Relaxed structures: Fm-3m Rb2S(111) on F-43m BeS(110)

5 cells of Rb2S(111) on 8 of BeS(110), with [1-21] along [001]; the film is strained by +2.9% and +0.9% in the plane and −1.6% along its normal. The learned potential PET-MAD placed the film on the substrate, for up to three pairs of terminations. DFT then relaxed up to 6 Å on each side of the interface, with the rest of the substrate held and the rest of the film rigid, and the same atoms of each slab alone.

The interface (88 Be, 50 Rb and 113 S atoms), relaxed in r2SCAN+rVV10:
251
Lattice="0 9.7294 0 -13.7595 -4.8647 0 0 0 53.76" pbc="T T F"
S -12.042 -1.275 7.055
S -8.602 -1.275 7.055
S -5.162 -1.275 7.055
S -12.042 3.59 7.055
S -8.602 3.59 7.055
S -5.162 3.59 7.055
S -1.722 3.59 7.055
S -1.722 8.455 7.055
Be -10.322 -0.339 7.546
Be -6.882 -0.339 7.546
Be -3.442 -0.339 7.546
Be -10.322 4.526 7.546
Be -6.882 4.526 7.546
Be -3.442 4.526 7.546
Be -0.002 4.526 7.546
Be -0.002 9.39 7.546
Be -12.037 -2.43 8.805
Be -8.597 -2.43 8.805
Be -12.037 2.434 8.805
Be -8.597 2.434 8.805
Be -5.158 2.434 8.805
Be -1.718 2.434 8.805
Be -5.158 7.299 8.805
Be -1.718 7.299 8.805
S -13.758 -3.645 8.863
S -10.318 -3.645 8.863
S -13.758 1.22 8.863
S -10.318 1.22 8.863
S -6.878 1.22 8.863
S -3.438 1.22 8.863
S -6.878 6.085 8.863
S -3.438 6.085 8.863
S -12.039 -1.223 10.561
S -8.599 -1.223 10.561
S -5.159 -1.223 10.561
Be -10.319 -0.004 10.591
Be -6.879 -0.004 10.591
Be -3.439 -0.003 10.591
S -12.039 3.641 10.561
S -8.599 3.641 10.561
S -5.159 3.641 10.561
S -1.719 3.641 10.561
Be -10.319 4.861 10.591
Be -6.879 4.861 10.591
Be -3.439 4.861 10.591
Be 0.001 4.861 10.591
S -1.719 8.506 10.561
Be 0.001 9.726 10.591
S -10.32 -3.649 12.284
Be -12.04 -2.432 12.284
Be -8.6 -2.432 12.284
S -10.32 1.216 12.284
S -6.88 1.216 12.284
S -3.44 1.216 12.284
S 0 1.216 12.284
Be -12.04 2.432 12.284
Be -8.6 2.432 12.284
Be -5.16 2.432 12.284
Be -1.72 2.432 12.284
S -6.88 6.081 12.284
S -3.44 6.081 12.284
S 0 6.081 12.284
Be -5.16 7.297 12.284
Be -1.72 7.297 12.284
S -12.04 -1.216 14.004
S -8.6 -1.216 14.004
S -5.16 -1.216 14.004
Be -10.32 0 14.004
Be -6.88 0 14.004
Be -3.44 0 14.004
Be 0 0 14.004
S -12.04 3.648 14.004
S -8.6 3.648 14.004
S -5.16 3.648 14.004
S -1.72 3.649 14.004
Be -10.32 4.865 14.004
Be -6.88 4.865 14.004
Be -3.44 4.865 14.004
Be 0 4.865 14.004
S -1.72 8.513 14.004
S -10.32 -3.649 15.724
Be -12.04 -2.432 15.724
Be -8.6 -2.432 15.724
S -10.32 1.216 15.724
S -6.88 1.216 15.724
S -3.44 1.216 15.724
S 0 1.216 15.724
Be -12.04 2.432 15.724
Be -8.6 2.432 15.724
Be -5.16 2.432 15.724
Be -1.72 2.432 15.724
S -6.88 6.081 15.724
S -3.44 6.081 15.724
S 0 6.081 15.724
Be -5.16 7.297 15.724
Be -1.72 7.297 15.724
S -12.04 -1.216 17.444
S -8.6 -1.216 17.444
S -5.16 -1.216 17.444
Be -10.32 0 17.444
Be -6.88 0 17.444
Be -3.44 0 17.444
Be 0 0 17.444
S -12.04 3.648 17.444
S -8.6 3.648 17.444
S -5.16 3.648 17.444
S -1.72 3.649 17.444
Be -10.32 4.865 17.444
Be -6.88 4.865 17.444
Be -3.44 4.865 17.444
Be 0 4.865 17.444
S -1.72 8.513 17.444
S -10.32 -3.649 19.164
Be -12.04 -2.432 19.164
Be -8.6 -2.432 19.164
S -10.32 1.216 19.164
S -6.88 1.216 19.164
S -3.44 1.216 19.164
S 0 1.216 19.164
Be -12.04 2.432 19.164
Be -8.6 2.432 19.164
Be -5.16 2.432 19.164
Be -1.72 2.432 19.164
S -6.88 6.081 19.164
S -3.44 6.081 19.164
S 0 6.081 19.164
Be -5.16 7.297 19.164
Be -1.72 7.297 19.164
Be -0.003 4.855 20.847
S -12.045 -1.231 20.879
S -8.608 -1.23 20.903
S -5.161 -1.222 20.873
Be -10.335 -0.01 20.865
Be -6.882 -0.012 20.863
Be -3.433 -0.003 20.867
S -8.604 3.642 20.871
S -5.163 3.635 20.898
S -1.721 3.635 20.886
S -12.046 3.65 20.903
Be -10.334 4.861 20.872
Be -6.886 4.854 20.857
Be -3.434 4.852 20.869
S -1.722 8.515 20.892
Be -0.005 0.04 20.957
S -10.344 -3.655 22.629
Be -12.119 -2.472 22.63
S -10.333 1.228 22.586
S -6.879 1.216 22.601
S -3.432 1.218 22.623
Be -8.606 2.421 22.603
Be -1.655 2.4 22.643
S -6.896 6.09 22.593
S -3.445 6.08 22.591
S -0.008 6.117 22.569
Be -5.162 7.288 22.606
Be -8.63 -2.433 22.669
S -0.01 1.171 22.709
Be -5.151 2.432 22.661
Be -12.056 2.481 22.686
Be -1.728 7.33 22.656
Be -0.014 4.512 23.781
Be -3.439 -0.383 23.894
Be -10.346 4.493 23.934
Be -6.887 4.539 23.9
Be -10.348 -0.264 23.966
Be -6.891 -0.301 23.963
Be -3.429 4.63 24.031
S -5.182 -1.279 24.334
S -12.071 -1.226 24.332
S -8.591 3.586 24.326
S -8.625 -1.241 24.44
S -5.164 3.627 24.419
S -1.707 3.635 24.367
S -1.791 8.382 24.442
S -12.007 3.533 24.491
Be -0.046 9.439 25.044
Rb -3.238 1.842 26.634
Rb -0.182 6.305 26.556
Rb -10.907 -3.007 26.714
Rb -5.829 6.56 26.907
S -0.14 0.282 26.956
Rb -8.482 1.696 26.971
S -2.994 5.012 27.816
S -11.241 0.125 27.934
S -5.734 0.114 27.924
S -8.498 4.96 27.994
Rb -2.966 8.222 28.648
Rb -0.236 3.335 28.713
Rb -11.275 3.365 28.7
Rb -8.471 -1.507 28.91
Rb -5.751 3.355 28.876
Rb -3.009 5.02 31.094
Rb -5.749 0.144 31.156
Rb -0.247 0.142 31.16
Rb -11.252 0.152 31.157
Rb -8.507 5.003 31.194
S -8.505 -1.486 32.143
S -11.257 3.379 32.143
S -5.753 3.379 32.143
S -0.249 3.379 32.143
S -3.001 8.244 32.143
Rb -11.257 -3.114 33.213
Rb -8.505 1.751 33.213
Rb -3.001 1.751 33.213
Rb -5.753 6.615 33.213
Rb -0.249 6.615 33.213
Rb -8.505 -1.478 35.456
Rb -11.257 3.387 35.456
Rb -5.753 3.387 35.456
Rb -0.249 3.387 35.456
Rb -3.001 8.252 35.456
S -11.257 -3.107 36.526
S -8.505 1.758 36.526
S -3.001 1.758 36.526
S -5.753 6.622 36.526
S -0.249 6.622 36.526
Rb -11.257 0.129 37.595
Rb -5.753 0.129 37.595
Rb -0.249 0.129 37.595
Rb -8.505 4.994 37.595
Rb -3.001 4.994 37.595
Rb -11.257 -3.099 39.838
Rb -8.505 1.766 39.838
Rb -3.001 1.766 39.838
Rb -5.753 6.63 39.838
Rb -0.249 6.63 39.838
S -11.257 0.136 40.908
S -5.753 0.136 40.908
S -0.249 0.136 40.908
S -8.505 5.001 40.908
S -3.001 5.001 40.908
Rb -8.505 -1.492 41.977
Rb -11.257 3.372 41.977
Rb -5.753 3.372 41.977
Rb -0.249 3.372 41.977
Rb -3.001 8.237 41.977
Rb -11.258 0.161 44.217
Rb -5.754 0.161 44.217
Rb -0.25 0.161 44.217
Rb -8.506 5.026 44.217
Rb -3.002 5.026 44.217
S -8.507 -1.463 45.33
S -11.259 3.402 45.33
S -5.755 3.402 45.33
S -0.251 3.402 45.33
S -3.003 8.267 45.33
Rb -11.26 -3.086 46.437
Rb -8.508 1.779 46.437
Rb -3.004 1.779 46.437
Rb -5.756 6.644 46.437
Rb -0.252 6.644 46.437

The strained slab of Fm-3m Rb2S(111) alone (50 Rb and 25 S atoms), relaxed in r2SCAN+rVV10:
75
Lattice="0 9.7294 0 -13.7595 -4.8647 0 0 0 33.6" pbc="T T F"
Rb -11.304 -3.1 6.905
Rb -8.553 1.765 6.905
Rb -3.049 1.765 6.905
Rb -5.801 6.63 6.905
Rb -0.297 6.63 6.905
S -11.305 0.141 8.013
S -5.801 0.141 8.013
S -0.297 0.141 8.013
S -8.553 5.006 8.013
S -3.049 5.006 8.013
Rb -8.55 -1.487 9.106
Rb -11.302 3.377 9.106
Rb -5.798 3.377 9.106
Rb -0.294 3.378 9.106
Rb -3.046 8.242 9.106
Rb -11.302 0.16 11.36
Rb -5.798 0.16 11.36
Rb -0.294 0.16 11.36
Rb -8.55 5.025 11.36
Rb -3.046 5.025 11.36
S -8.551 -1.469 12.401
S -11.303 3.396 12.401
S -5.799 3.396 12.401
S -0.295 3.396 12.401
S -3.047 8.26 12.401
Rb -11.302 -3.098 13.471
Rb -8.55 1.767 13.471
Rb -3.046 1.767 13.471
Rb -5.798 6.632 13.471
Rb -0.295 6.632 13.471
Rb -8.55 -1.461 15.714
Rb -11.302 3.404 15.714
Rb -5.798 3.404 15.714
Rb -0.295 3.404 15.714
Rb -3.046 8.269 15.714
S -11.303 -3.091 16.783
S -8.551 1.774 16.783
S -3.047 1.774 16.783
S -5.799 6.639 16.783
S -0.295 6.639 16.783
Rb -11.302 0.146 17.853
Rb -5.798 0.146 17.853
Rb -0.295 0.146 17.853
Rb -8.55 5.01 17.853
Rb -3.046 5.01 17.853
Rb -11.302 -3.082 20.096
Rb -8.55 1.782 20.096
Rb -3.046 1.782 20.096
Rb -5.798 6.647 20.096
Rb -0.295 6.647 20.096
S -11.303 0.153 21.165
S -5.799 0.153 21.165
S -0.295 0.153 21.165
S -8.551 5.017 21.165
S -3.047 5.017 21.165
Rb -8.55 -1.476 22.235
Rb -11.302 3.389 22.235
Rb -5.798 3.389 22.235
Rb -0.295 3.389 22.235
Rb -3.046 8.254 22.235
Rb -11.303 0.178 24.475
Rb -5.8 0.178 24.475
Rb -0.296 0.178 24.475
Rb -8.552 5.043 24.475
Rb -3.048 5.043 24.475
S -8.553 -1.446 25.588
S -11.304 3.419 25.588
S -5.801 3.419 25.588
S -0.297 3.419 25.588
S -3.049 8.284 25.588
Rb -11.305 -3.069 26.695
Rb -8.553 1.795 26.695
Rb -3.049 1.795 26.695
Rb -5.801 6.66 26.695
Rb -0.297 6.66 26.695
